Relaxed point defects in Ag2ZnSiSe4 (I-4)

Each is one defect in a periodic cell, named by the atoms that it adds and removes. Nearby atoms may have rearranged, and its site needn't be the most stable one. Unless it was free, the lattice is the bulk crystal's, which may come from another functional.

Ag in place of one Se atom (Ag13Se23Si6Zn6, charge -2, atomic moments summing to 0.6 μB), relaxed in r2SCAN:
48
Lattice="-8.9707 2.9902 -5.3958 -2.9902 8.9707 5.3958 2.9902 8.9707 -5.3958" pbc="T T T"
Ag -6.353 8.882 -8.226
Ag -6.158 14.971 -7.696
Se -4.32 10.425 -7.128
Se -7.691 7.215 -6.728
Se -7.388 12.948 -6.517
Ag -8.776 15.004 -5.615
Ag -8.875 3.076 -5.423
Zn -6.056 5.983 -5.321
Zn -5.438 11.561 -5.3
Ag -2.994 9.215 -5.129
Ag -2.308 13.719 -4.323
Se 1.25 7.655 -4.111
Ag -4.977 13.657 -4.109
Se -4.802 7.605 -3.97
Se -7.231 10.304 -3.977
Se -7.394 16.614 -4.024
Se -7.281 4.45 -3.866
Se -1.109 10.552 -3.846
Ag -3.583 11.476 -3.405
Si -5.939 2.93 -2.774
Ag -3.02 6.002 -2.767
Ag -8.839 12.15 -2.819
Si -5.977 15.257 -2.753
Ag -3.058 17.863 -2.771
Si -6.118 8.876 -2.581
Si 0.096 9.012 -2.63
Se -1.422 1.703 -1.508
Se -4.563 4.247 -1.464
Se -1.457 7.734 -1.463
Se -10.46 10.358 -1.514
Se -1.398 13.749 -1.493
Se -4.678 10.205 -1.358
Se -7.451 13.95 -1.435
Se -4.674 16.458 -1.214
Se -7.317 7.577 -1.147
Ag -5.989 12.202 -0.172
Zn -2.933 3.029 -0.073
Zn -8.976 9.021 -0.059
Zn -2.988 15.047 -0.122
Ag -0.079 6.083 0.024
Zn -3.008 8.985 -0.015
Se -7.617 10.637 1.235
Se -4.265 7.321 1.305
Se -1.719 10.649 1.269
Se -4.213 13.444 1.335
Se -1.661 4.57 1.457
Si -3.009 11.975 2.622
Si -2.942 6.057 2.684
